Relaxed point defects in Sc4ZnGeS12Ga2 (P21)

Each is one defect in a periodic cell, named by the atoms that it adds and removes. Nearby atoms may have rearranged, and its site needn't be the most stable one. Unless it was free, the lattice is the bulk crystal's, which may come from another functional.

Ga in place of one Ge atom (Ga9Ge3S48Sc16Zn4, charge -3), relaxed in r2SCAN:
80
Lattice="-7.4184 0 -10.0426 7.4469 0 -10.0377 7.4326 -12.3532 0.0024" pbc="T T T"
S 6.517 -11.014 -19.853
Sc 2.759 -4.803 -18.48
S 0.894 -4.898 -16.692
S 4.723 -4.905 -16.703
S 8.36 -10.211 -16.554
S 4.635 -10.174 -16.537
Sc 4.616 -7.516 -16.471
S 0.946 -1.438 -15.303
Ga 2.814 -9.855 -15.164
Ga 6.492 -9.855 -15.232
S 6.539 -7.627 -14.788
Ga 0.945 -3.658 -14.827
Ga 4.677 -3.648 -14.844
S 2.804 -7.639 -14.684
Sc -0.87 -1.406 -13.562
S -0.935 -4.031 -13.544
S 2.813 -4.017 -13.534
S 6.533 -4.04 -13.527
Sc 2.796 -1.375 -13.543
S 6.451 -11.179 -13.39
S 10.242 -11.152 -13.415
S 2.819 -11.181 -13.319
S 8.177 -8.47 -11.898
S 0.947 -1.228 -11.774
S -2.792 -1.264 -11.672
S 4.656 -1.231 -11.72
Sc 0.876 -11.014 -11.473
Sc 8.354 -10.907 -11.54
Sc 12.111 -10.868 -11.526
S 1.006 -8.373 -11.526
S 4.586 -8.346 -11.504
Sc 4.723 -10.942 -11.449
Ge 10.208 -8.302 -10.587
Ge 2.785 -8.678 -10.253
S 0.923 -4.845 -10.275
S -2.806 -4.675 -10.275
S 4.66 -4.722 -10.31
Zn -0.968 -8.724 -10.228
Zn 6.584 -8.715 -10.215
S 8.429 -4.85 -10.208
S 10.226 -10.584 -9.914
Zn 8.365 -2.56 -9.855
Zn 0.957 -2.54 -9.914
S 6.526 -11.016 -9.811
Ge -2.778 -2.507 -9.779
Ga 4.676 -2.471 -9.805
S 2.797 -10.853 -9.726
Sc -0.867 -4.841 -8.576
Sc 6.533 -4.788 -8.611
Sc 2.783 -4.702 -8.643
S -0.966 -2.186 -8.543
S 2.808 -2.17 -8.533
S 6.504 -2.212 -8.498
S -4.561 -2.119 -8.52
S 2.8 -7.428 -8.386
S -0.985 -7.408 -8.333
S 6.561 -7.413 -8.321
S 10.242 -7.277 -8.108
S 0.959 -4.967 -6.722
S 4.63 -4.981 -6.732
S 4.671 -10.207 -6.524
S 8.401 -10.183 -6.481
Sc 0.861 -7.6 -6.529
Sc 4.735 -7.582 -6.527
Sc 8.418 -7.53 -6.452
S 0.922 -1.482 -5.273
Ga 2.799 -9.844 -5.213
Ga 6.53 -9.845 -5.192
S 4.641 -1.455 -5.218
S -2.765 -1.422 -5.22
S 2.787 -7.603 -4.87
Ga 4.643 -3.695 -4.865
Ga 0.928 -3.711 -4.831
S 6.508 -7.618 -4.75
S 2.794 -4.055 -3.523
Sc -0.914 -1.402 -3.489
Sc 2.744 -1.419 -3.539
S 6.547 -11.165 -3.354
S 4.826 -8.432 -1.835
S 0.953 -1.244 -1.696

Ge in place of one S atom (Ga8Ge5S47Sc16Zn4, charge -2), relaxed in r2SCAN:
80
Lattice="-7.4184 0 -10.0426 7.4469 0 -10.0377 7.4326 -12.3532 0.0024" pbc="T T T"
S 6.53 -11.029 -19.822
Sc 2.777 -4.843 -18.579
S 0.954 -4.923 -16.734
S 4.69 -4.946 -16.734
S 4.663 -10.206 -16.529
S 8.395 -10.209 -16.505
Sc 4.649 -7.568 -16.543
S 0.942 -1.442 -15.324
Ga 2.823 -9.857 -15.183
Ga 6.512 -9.858 -15.21
Ga 0.952 -3.67 -14.851
Ga 4.669 -3.659 -14.876
S 2.806 -7.618 -14.803
S 6.531 -7.621 -14.788
S -0.921 -4.021 -13.562
S 2.815 -4.018 -13.553
Sc -0.865 -1.382 -13.557
Sc 2.756 -1.364 -13.559
S 6.528 -4.026 -13.545
S 10.28 -11.16 -13.35
S 2.817 -11.15 -13.315
S 6.48 -11.133 -13.342
Ge 8.255 -8.003 -12.054
S 0.949 -1.21 -11.765
S -2.786 -1.241 -11.676
S 4.657 -1.232 -11.683
Sc 0.883 -11 -11.467
Sc 8.348 -10.875 -11.473
S 0.959 -8.363 -11.526
S 4.577 -8.319 -11.486
Sc 4.724 -10.909 -11.413
Sc 12.099 -10.837 -11.431
Ge 10.031 -8.539 -10.59
Ge 2.765 -8.662 -10.269
Zn 6.662 -8.694 -10.291
S 0.944 -4.848 -10.254
S -2.77 -4.676 -10.316
S 4.663 -4.673 -10.337
Zn -0.931 -8.735 -10.151
S 8.395 -4.873 -10.238
Zn 0.924 -2.551 -9.936
Zn 8.385 -2.59 -9.909
S 6.502 -11.012 -9.78
S 10.233 -10.733 -9.779
Ge -2.767 -2.507 -9.805
Ge 4.679 -2.498 -9.827
S 2.779 -10.832 -9.715
Sc 6.568 -4.867 -8.575
Sc -0.875 -4.838 -8.563
Sc 2.762 -4.766 -8.596
S 2.863 -2.16 -8.57
S -4.566 -2.163 -8.547
S -0.967 -2.193 -8.536
S 6.464 -2.206 -8.54
S 2.809 -7.421 -8.373
S -0.924 -7.401 -8.298
S 6.524 -7.423 -8.319
S 10.273 -7.393 -8.322
S 4.644 -4.971 -6.727
S 0.964 -4.943 -6.713
S 4.677 -10.203 -6.488
S 8.395 -10.221 -6.479
Sc 0.903 -7.605 -6.488
Sc 4.745 -7.591 -6.496
Sc 8.398 -7.586 -6.545
S 0.934 -1.463 -5.287
Ga 6.539 -9.853 -5.169
S -2.771 -1.425 -5.215
S 4.653 -1.431 -5.222
Ga 2.825 -9.84 -5.147
Ga 4.649 -3.672 -4.861
S 2.814 -7.591 -4.829
Ga 0.942 -3.693 -4.818
S 6.552 -7.621 -4.749
S 2.804 -4.026 -3.516
Sc -0.89 -1.396 -3.531
Sc 2.76 -1.384 -3.539
S 6.501 -11.136 -3.298
S 0.945 -1.238 -1.711
S 4.685 -8.326 -1.535

Ge in place of one S atom (Ga8Ge5S47Sc16Zn4, charge -1, atomic moments summing to 0.5 μB), relaxed in r2SCAN:
80
Lattice="-7.4184 0 -10.0426 7.4469 0 -10.0377 7.4326 -12.3532 0.0024" pbc="T T T"
S 6.535 -11.034 -19.819
Sc 2.781 -4.812 -18.605
S 4.671 -4.954 -16.746
S 0.959 -4.938 -16.75
S 4.665 -10.202 -16.533
S 8.394 -10.209 -16.522
Sc 4.684 -7.573 -16.52
S 0.946 -1.446 -15.326
Ga 2.82 -9.855 -15.188
Ga 6.519 -9.87 -15.222
Ga 0.956 -3.679 -14.865
Ga 4.654 -3.658 -14.886
S 2.806 -7.611 -14.821
S 6.54 -7.632 -14.776
S -0.915 -4.023 -13.571
S 6.518 -4.023 -13.563
Sc -0.869 -1.394 -13.573
Sc 2.762 -1.365 -13.57
S 2.808 -4.008 -13.548
S 2.814 -11.15 -13.322
S 6.493 -11.123 -13.338
S 10.245 -11.117 -13.32
Ge 8.288 -7.869 -11.946
S 0.946 -1.186 -11.757
S -2.785 -1.246 -11.691
S 4.655 -1.227 -11.687
Sc 0.886 -11.004 -11.472
Sc 8.319 -10.909 -11.452
S 0.972 -8.365 -11.525
S 4.577 -8.33 -11.489
Sc 4.703 -10.914 -11.429
Sc 12.12 -10.844 -11.427
Ge 10.121 -8.507 -10.438
Ge 2.769 -8.666 -10.262
Zn 6.643 -8.721 -10.27
S 8.39 -4.903 -10.252
S 0.942 -4.839 -10.259
S -2.767 -4.681 -10.325
S 4.659 -4.676 -10.34
Zn -0.893 -8.74 -10.126
Zn 8.381 -2.6 -9.941
Zn 0.928 -2.543 -9.933
S 6.49 -11.022 -9.782
S 10.225 -10.728 -9.781
Ge -2.763 -2.509 -9.822
Ge 4.679 -2.5 -9.833
S 2.78 -10.838 -9.718
Sc 6.556 -4.873 -8.573
Sc -0.871 -4.832 -8.567
Sc 2.757 -4.757 -8.601
S -4.575 -2.176 -8.57
S 2.871 -2.153 -8.571
S 6.477 -2.22 -8.559
S -0.975 -2.187 -8.542
S 2.808 -7.418 -8.375
S -0.918 -7.398 -8.286
S 6.52 -7.434 -8.317
S 10.284 -7.41 -8.34
S 4.644 -4.977 -6.733
S 0.961 -4.944 -6.717
S 4.665 -10.214 -6.491
S 8.39 -10.221 -6.484
Sc 0.912 -7.6 -6.486
Sc 4.727 -7.596 -6.498
Sc 8.366 -7.598 -6.519
S 0.929 -1.461 -5.296
Ga 6.527 -9.865 -5.178
Ga 2.816 -9.85 -5.16
S -2.783 -1.416 -5.222
S 4.659 -1.431 -5.23
Ga 4.651 -3.675 -4.868
S 2.812 -7.601 -4.823
Ga 0.942 -3.691 -4.826
S 6.538 -7.63 -4.749
Sc 2.758 -1.389 -3.555
S 2.804 -4.024 -3.525
Sc -0.891 -1.399 -3.542
S 6.49 -11.13 -3.296
S 0.943 -1.239 -1.728
S 4.697 -8.308 -1.478

Ge in place of one Zn atom (Ga8Ge5S48Sc16Zn3, charge +2), relaxed in r2SCAN:
80
Lattice="-7.4184 0 -10.0426 7.4469 0 -10.0377 7.4326 -12.3532 0.0024" pbc="T T T"
S 6.532 -11.007 -19.863
Sc 2.757 -4.741 -18.63
S 4.654 -4.962 -16.758
S 0.965 -4.934 -16.759
S 4.665 -10.219 -16.557
S 8.394 -10.23 -16.546
Sc 4.699 -7.614 -16.493
S 0.944 -1.454 -15.337
Ga 2.813 -9.86 -15.22
Ga 6.524 -9.899 -15.244
Ga 0.954 -3.693 -14.867
Ga 4.678 -3.695 -14.87
S 6.527 -7.663 -14.76
S 2.807 -7.61 -14.837
Sc -0.927 -1.422 -13.668
Sc 2.818 -1.407 -13.67
S -0.92 -4.022 -13.564
S 2.812 -4.017 -13.549
S 6.523 -4.034 -13.542
S 6.529 -11.153 -13.347
S 10.231 -11.172 -13.325
S 2.831 -11.14 -13.345
S -2.762 -1.224 -11.727
S 0.952 -1.227 -11.733
S 4.633 -1.224 -11.722
Sc 0.901 -10.973 -11.513
Sc 4.712 -10.883 -11.483
Sc 8.335 -10.87 -11.478
Sc 12.139 -10.882 -11.476
S 0.994 -8.309 -11.547
S 4.605 -8.288 -11.522
S 8.434 -8.292 -11.523
Ge 2.786 -8.651 -10.287
S 8.372 -4.803 -10.252
S -2.738 -4.667 -10.325
S 0.935 -4.705 -10.312
S 4.619 -4.675 -10.323
Zn -0.902 -8.726 -10.174
Ge 10.234 -8.616 -10.249
Zn 6.524 -8.69 -10.14
Ge 0.937 -2.533 -9.956
Ge -2.777 -2.495 -9.901
Ge 4.673 -2.501 -9.9
Zn 8.353 -2.516 -9.925
S 6.525 -10.988 -9.813
S 2.804 -10.812 -9.755
S 10.232 -10.792 -9.74
Sc 6.564 -4.826 -8.563
S 6.388 -2.156 -8.557
S -4.514 -2.116 -8.58
S -0.872 -2.124 -8.621
S 2.758 -2.109 -8.617
Sc -0.934 -4.913 -8.481
Sc 2.807 -4.84 -8.507
S 2.787 -7.414 -8.386
S 10.247 -7.39 -8.365
S -0.911 -7.404 -8.31
S 6.494 -7.381 -8.288
S 0.95 -4.957 -6.71
S 4.633 -4.957 -6.72
S 4.641 -10.214 -6.511
S 8.375 -10.208 -6.51
Sc 4.691 -7.608 -6.451
Sc 8.331 -7.602 -6.47
Sc 0.905 -7.634 -6.443
S -2.758 -1.454 -5.271
S 0.929 -1.478 -5.319
S 4.631 -1.451 -5.275
Ga 2.797 -9.878 -5.163
Ga 6.506 -9.875 -5.208
S 2.79 -7.628 -4.782
Ga 0.941 -3.704 -4.804
Ga 4.62 -3.69 -4.832
S 6.512 -7.639 -4.726
Sc -0.87 -1.403 -3.564
Sc 2.737 -1.381 -3.574
S 2.791 -4.025 -3.492
S 6.485 -11.125 -3.318
S 0.941 -1.204 -1.737
S 4.588 -8.284 -1.481

Ge in place of one Zn atom (Ga8Ge5S48Sc16Zn3, charge +1, atomic moments summing to 0.7 μB), relaxed in r2SCAN:
80
Lattice="-7.4184 0 -10.0426 7.4469 0 -10.0377 7.4326 -12.3532 0.0024" pbc="T T T"
S 6.53 -11.017 -19.857
Sc 2.752 -4.754 -18.638
S 0.966 -4.957 -16.762
S 4.631 -4.974 -16.749
S 4.655 -10.208 -16.57
S 8.385 -10.209 -16.553
Sc 4.696 -7.595 -16.503
S 0.944 -1.463 -15.411
Ga 6.51 -9.871 -15.26
Ga 2.814 -9.862 -15.218
Ga 0.954 -3.688 -14.888
Ga 4.665 -3.681 -14.879
S 2.803 -7.616 -14.835
S 6.521 -7.642 -14.767
Sc -0.887 -1.389 -13.684
Sc 2.784 -1.375 -13.693
S -0.907 -4.002 -13.572
S 2.801 -3.996 -13.56
S 6.513 -4.034 -13.545
S 6.493 -11.115 -13.372
S 10.266 -11.134 -13.359
S 2.822 -11.143 -13.344
S 0.956 -1.159 -11.875
S -2.754 -1.239 -11.712
S 4.621 -1.238 -11.708
Sc 0.902 -10.986 -11.505
Sc 4.707 -10.906 -11.479
Sc 8.338 -10.912 -11.544
Sc 12.139 -10.902 -11.474
S 0.997 -8.327 -11.527
S 4.602 -8.305 -11.51
S 8.434 -8.3 -11.541
Ge 2.79 -8.66 -10.262
Ge 10.223 -8.635 -10.261
S 8.372 -4.839 -10.264
S -2.759 -4.674 -10.324
S 4.643 -4.682 -10.326
Zn -0.903 -8.731 -10.154
S 0.934 -4.662 -10.239
Zn 6.537 -8.715 -10.149
Zn 8.356 -2.551 -9.938
Ge -2.802 -2.501 -9.86
Ge 4.706 -2.51 -9.863
Ge 0.921 -2.417 -9.881
S 6.541 -11.011 -9.839
S 10.219 -10.811 -9.762
S 2.803 -10.828 -9.745
Sc 6.567 -4.838 -8.57
S -4.574 -2.136 -8.574
Sc -0.933 -4.866 -8.488
Sc 2.806 -4.795 -8.517
S -1.032 -2.182 -8.48
S 2.903 -2.158 -8.512
S 6.451 -2.176 -8.55
S 2.796 -7.416 -8.374
S 10.241 -7.408 -8.372
S -0.918 -7.4 -8.302
S 6.503 -7.401 -8.296
S 0.951 -4.954 -6.696
S 4.656 -4.973 -6.709
S 4.653 -10.208 -6.526
S 8.375 -10.218 -6.508
Sc 0.9 -7.609 -6.455
Sc 4.698 -7.594 -6.461
Sc 8.333 -7.609 -6.473
S 0.928 -1.477 -5.302
S -2.747 -1.443 -5.274
S 4.624 -1.439 -5.272
Ga 2.805 -9.856 -5.192
Ga 6.507 -9.879 -5.207
S 2.796 -7.613 -4.794
Ga 0.942 -3.704 -4.797
Ga 4.635 -3.677 -4.841
S 6.518 -7.646 -4.726
Sc -0.884 -1.41 -3.554
Sc 2.749 -1.389 -3.562
S 2.802 -4.025 -3.496
S 6.491 -11.127 -3.315
S 0.94 -1.214 -1.735
S 4.591 -8.299 -1.473

Ge in place of one Sc atom (Ga8Ge5S48Sc15Zn4, charge +1), relaxed in r2SCAN:
80
Lattice="-7.4184 0 -10.0426 7.4469 0 -10.0377 7.4326 -12.3532 0.0024" pbc="T T T"
S 6.55 -11.033 -19.871
Sc 2.778 -4.747 -18.647
S 0.975 -4.953 -16.764
S 4.656 -4.978 -16.773
S 4.682 -10.232 -16.571
S 8.401 -10.198 -16.544
Sc 4.704 -7.598 -16.507
S 0.884 -1.447 -15.355
Ga 2.816 -9.923 -15.254
Ga 6.527 -9.873 -15.248
Ga 0.939 -3.689 -14.888
Ga 4.647 -3.677 -14.922
S 2.808 -7.685 -14.822
S 6.529 -7.641 -14.772
S -0.927 -4.012 -13.57
S 2.802 -3.997 -13.579
S 6.508 -4.001 -13.576
Sc 2.759 -1.374 -13.642
Sc -0.855 -1.39 -13.545
S 2.816 -11.264 -13.372
S 6.506 -11.113 -13.347
S 10.258 -11.131 -13.349
S 0.97 -1.213 -11.78
S -2.839 -1.234 -11.73
S 4.654 -1.229 -11.727
Sc 8.345 -10.973 -11.499
Sc 0.908 -10.937 -11.499
Sc 4.714 -10.91 -11.46
Sc 12.138 -10.9 -11.481
S 1.01 -8.336 -11.543
S 4.604 -8.317 -11.522
S 8.437 -8.341 -11.53
Ge 2.799 -8.635 -10.25
S 8.389 -4.853 -10.278
S 0.948 -4.837 -10.266
S 4.669 -4.656 -10.344
S -2.767 -4.645 -10.347
Ge 10.226 -8.651 -10.249
Zn -0.893 -8.725 -10.148
Zn 6.538 -8.725 -10.145
Zn 8.409 -2.565 -9.983
Zn 0.938 -2.549 -9.934
S 6.522 -11.024 -9.815
Ge -2.763 -2.472 -9.834
Ge 4.687 -2.484 -9.846
S 2.799 -10.807 -9.74
S 10.242 -10.825 -9.742
Sc -0.878 -4.819 -8.588
Sc 6.577 -4.82 -8.588
Sc 2.761 -4.729 -8.612
S -0.964 -2.161 -8.562
S 6.5 -2.154 -8.606
S -4.575 -2.136 -8.58
S 2.883 -2.123 -8.586
S 2.815 -7.392 -8.374
S 10.245 -7.412 -8.369
S -0.925 -7.398 -8.303
S 6.509 -7.391 -8.301
S 0.958 -4.925 -6.718
S 4.642 -4.928 -6.72
S 4.645 -10.184 -6.52
S 8.36 -10.232 -6.527
Sc 0.899 -7.591 -6.48
Sc 4.701 -7.561 -6.468
Sc 8.342 -7.611 -6.475
S -2.757 -1.422 -5.274
Ga 6.503 -9.868 -5.213
Ga 2.807 -9.83 -5.172
S 1.036 -1.408 -5.232
S 4.49 -1.378 -5.093
Ga 4.645 -3.667 -4.851
S 2.793 -7.58 -4.799
Ga 0.91 -3.682 -4.846
S 6.525 -7.637 -4.731
Sc -0.933 -1.385 -3.562
Ge 2.69 -1.389 -3.574
S 2.772 -3.838 -3.469
S 6.498 -11.113 -3.317
S 1.048 -1.215 -1.815
S 4.593 -8.306 -1.468

Ge in place of one Ga atom (Ga7Ge5S48Sc16Zn4, charge -1), relaxed in r2SCAN:
80
Lattice="-7.4184 0 -10.0426 7.4469 0 -10.0377 7.4326 -12.3532 0.0024" pbc="T T T"
S 6.537 -10.986 -19.707
Sc 2.765 -4.727 -18.616
S 0.962 -4.946 -16.751
S 4.656 -4.93 -16.748
S 4.718 -10.166 -16.572
S 8.354 -10.18 -16.554
Sc 4.711 -7.543 -16.495
Ga 2.845 -9.837 -15.275
S 0.949 -1.449 -15.344
Ga 6.527 -9.834 -15.237
Ga 0.963 -3.685 -14.875
Ga 4.675 -3.647 -14.869
S 2.803 -7.597 -14.847
S 6.539 -7.605 -14.751
S -0.916 -4.021 -13.58
S 2.811 -4.003 -13.552
Sc -0.874 -1.407 -13.603
Sc 2.771 -1.365 -13.596
S 6.519 -4.041 -13.535
S 2.777 -11.116 -13.379
S 6.504 -11.111 -13.369
S 10.284 -11.122 -13.361
S 0.95 -1.196 -11.777
S -2.773 -1.211 -11.704
S 8.459 -8.323 -11.553
S 4.612 -1.26 -11.636
Sc 8.351 -10.964 -11.532
Sc 4.683 -10.887 -11.513
S 0.968 -8.365 -11.525
S 4.57 -8.291 -11.533
Sc 0.843 -11.027 -11.435
Sc 12.187 -10.946 -11.391
Ge 2.764 -8.651 -10.26
Ge 10.242 -8.646 -10.257
S 0.931 -4.801 -10.25
S 4.645 -4.654 -10.305
S -2.774 -4.613 -10.325
Zn 6.532 -8.693 -10.2
S 8.376 -4.828 -10.236
Zn -0.899 -8.717 -10.1
S 6.513 -10.979 -9.86
Zn 8.364 -2.552 -9.867
Zn 0.932 -2.514 -9.921
S 2.816 -10.822 -9.754
Ge 4.65 -2.49 -9.773
Ge -2.764 -2.445 -9.814
S 10.208 -10.818 -9.745
Sc -0.881 -4.786 -8.559
Sc 2.743 -4.737 -8.575
Sc 6.551 -4.823 -8.547
S 6.448 -2.172 -8.507
S -4.56 -2.111 -8.534
S -0.971 -2.131 -8.539
S 2.842 -2.13 -8.519
S 2.781 -7.371 -8.402
S 6.505 -7.374 -8.353
S 10.291 -7.354 -8.408
S -0.92 -7.35 -8.284
S 4.41 -10.143 -6.8
S 8.647 -10.123 -6.827
S 4.638 -4.981 -6.72
S 0.943 -4.915 -6.699
Sc 4.686 -7.66 -6.524
Sc 8.364 -7.657 -6.547
Sc 0.912 -7.567 -6.464
Ge 6.529 -10.309 -5.517
S 0.895 -1.43 -5.251
Ga 2.787 -9.848 -5.219
S -2.745 -1.403 -5.183
S 4.655 -1.417 -5.242
S 6.534 -8.021 -4.879
Ga 4.64 -3.668 -4.877
S 2.807 -7.605 -4.803
Ga 0.925 -3.663 -4.803
Sc 2.755 -1.363 -3.56
S 2.802 -4.003 -3.522
Sc -0.885 -1.384 -3.419
S 6.467 -11.227 -3.087
S 1.006 -1.253 -1.677
S 4.615 -8.331 -1.459

Ge in place of one Ga atom (Ga15Ge9S96Sc32Zn8, charge +1), relaxed in r2SCAN:
160
Lattice="0.0143 -12.3532 -10.0401 -0.0143 -12.3532 10.0401 -14.851 0 -10.045" pbc="T T T"
S -13.856 -10.214 -16.518
S -13.924 -13.825 -15.346
S -10.193 -13.791 -15.278
Ge -12.045 -9.849 -15.206
Ga -13.918 -16.064 -14.876
S -12.053 -16.395 -13.564
Sc -12.094 -13.808 -13.623
Sc -8.301 -13.78 -13.595
S -12.048 -11.127 -13.38
S -8.362 -11.12 -13.354
S -6.481 -13.558 -11.775
S -13.891 -13.538 -11.787
S -10.221 -13.561 -11.707
S -13.859 -20.681 -11.555
Sc -13.996 -10.97 -11.476
Sc -6.51 -10.982 -11.501
Sc -10.123 -10.896 -11.451
S -13.867 -8.337 -11.546
S -10.259 -8.304 -11.522
Ge -12.075 -20.995 -10.278
S -13.929 -17.161 -10.269
S -6.495 -17.173 -10.263
S -10.207 -16.977 -10.338
Ge -12.074 -8.639 -10.267
S -13.927 -4.821 -10.267
S -10.205 -4.633 -10.336
Zn -8.316 -8.697 -10.153
Zn -13.942 -14.866 -9.934
Zn -6.507 -14.88 -9.925
Zn -13.941 -2.529 -9.928
Ge -10.197 -14.804 -9.821
Ge -2.76 -14.812 -9.812
S -8.33 -10.991 -9.806
S -12.063 -10.819 -9.769
S -4.625 -10.805 -9.744
Sc -12.116 -17.062 -8.619
Sc -8.303 -17.143 -8.583
Sc -4.679 -17.072 -8.6
S -12.008 -14.467 -8.563
S -4.575 -14.471 -8.559
Sc -8.309 -4.801 -8.576
Sc -12.114 -4.726 -8.609
S -12.007 -2.123 -8.561
S -8.411 -14.503 -8.538
S -0.972 -14.509 -8.533
S -12.057 -19.746 -8.384
S -12.056 -7.402 -8.391
S -4.615 -7.396 -8.385
S -8.361 -19.744 -8.316
S -8.357 -7.381 -8.305
S -13.906 -17.292 -6.718
S -10.239 -17.304 -6.728
S -6.486 -17.291 -6.721
S -2.798 -17.312 -6.732
S -10.23 -4.966 -6.737
S -13.91 -4.949 -6.727
S -6.477 -4.943 -6.72
S -10.262 -22.559 -6.489
Sc -13.995 -19.885 -6.534
Sc -10.14 -19.862 -6.526
Sc -6.52 -19.929 -6.492
S -13.922 -10.209 -6.515
S -10.213 -10.201 -6.526
S -6.48 -10.204 -6.516
S -2.762 -10.189 -6.513
Sc -13.963 -7.595 -6.49
Sc -10.173 -7.574 -6.479
Sc -6.53 -7.588 -6.489
Sc -2.749 -7.555 -6.482
S -13.934 -13.809 -5.304
S -6.501 -13.81 -5.302
S -6.505 -1.459 -5.3
Ga -8.338 -22.199 -5.168
S -10.21 -13.776 -5.235
S -2.771 -13.778 -5.231
Ga -8.356 -9.87 -5.215
Ga -12.06 -9.849 -5.184
Ga -4.63 -9.848 -5.173
Ga -0.947 -9.849 -5.168
Ga -10.222 -16.012 -4.85
Ga -2.792 -16.026 -4.864
Ga -10.214 -3.69 -4.868
Ga -2.788 -3.667 -4.861
S -12.071 -20.019 -4.781
S -4.652 -19.956 -4.806
Ga -13.923 -16.034 -4.82
Ga -6.491 -16.041 -4.827
S -12.074 -7.604 -4.81
S -4.628 -7.603 -4.806
Ga -6.489 -3.694 -4.83
S -8.37 -19.969 -4.745
S -8.344 -7.638 -4.742
S -0.891 -7.619 -4.742
Sc -8.318 -13.76 -3.552
Sc -0.89 -13.779 -3.55
Sc -12.11 -13.738 -3.559
Sc -4.677 -13.746 -3.562
Sc -4.675 -1.393 -3.562
S -12.067 -16.379 -3.515
S -8.364 -16.378 -3.529
S -4.635 -16.372 -3.519
S -0.932 -16.385 -3.525
S -8.361 -4.033 -3.527
S -4.633 -4.019 -3.519
S -0.928 -4.026 -3.528
S -4.624 -23.488 -3.306
S -12.054 -11.133 -3.311
S -8.372 -11.114 -3.319
S -4.618 -11.135 -3.306
S -0.937 -11.119 -3.311
S -13.925 -13.559 -1.737
S -10.227 -13.574 -1.657
S -6.488 -13.556 -1.734
S -2.789 -13.573 -1.653
S -2.795 -1.217 -1.653
S -6.441 -20.689 -1.508
S -2.84 -20.647 -1.485
Sc -13.971 -10.985 -1.475
Sc -6.544 -10.981 -1.467
S -10.281 -8.293 -1.489
S -6.447 -8.329 -1.51
S -2.849 -8.301 -1.482
Sc -2.733 -23.256 -1.438
Sc -10.172 -10.907 -1.445
Sc -2.754 -10.903 -1.432
S -2.788 -16.984 -0.293
S -2.791 -4.63 -0.291
Ge -4.65 -20.988 -0.228
S -6.506 -17.171 -0.222
Ge -4.663 -8.635 -0.227
Zn -0.905 -21.062 -0.131
Zn -8.345 -8.71 -0.135
Zn -0.92 -8.699 -0.111
Zn -6.524 -14.879 0.115
S -0.918 -23.346 0.227
Ge -10.208 -14.816 0.225
Ge -2.778 -14.812 0.228
S -8.363 -10.994 0.224
S -0.94 -10.993 0.238
S -12.077 -10.806 0.293
S -4.65 -10.806 0.297
Sc -4.699 -17.074 1.439
Sc -0.898 -17.139 1.459
S -8.421 -14.508 1.505
S -4.588 -14.471 1.482
S -0.985 -14.502 1.505
Sc -0.891 -4.802 1.465
S -0.935 -19.742 1.727
S -4.644 -7.394 1.655
S -0.943 -7.382 1.736
S -2.802 -17.308 3.307
S -6.524 -10.197 3.538
S -2.803 -10.195 3.516
Sc -2.754 -7.566 3.562
S -2.791 -13.777 4.805
Ga -0.943 -9.869 4.828
Ga -4.64 -9.848 4.866
S -0.933 -7.636 5.301
Sc -0.904 -13.761 6.49
S -0.953 -11.115 6.723
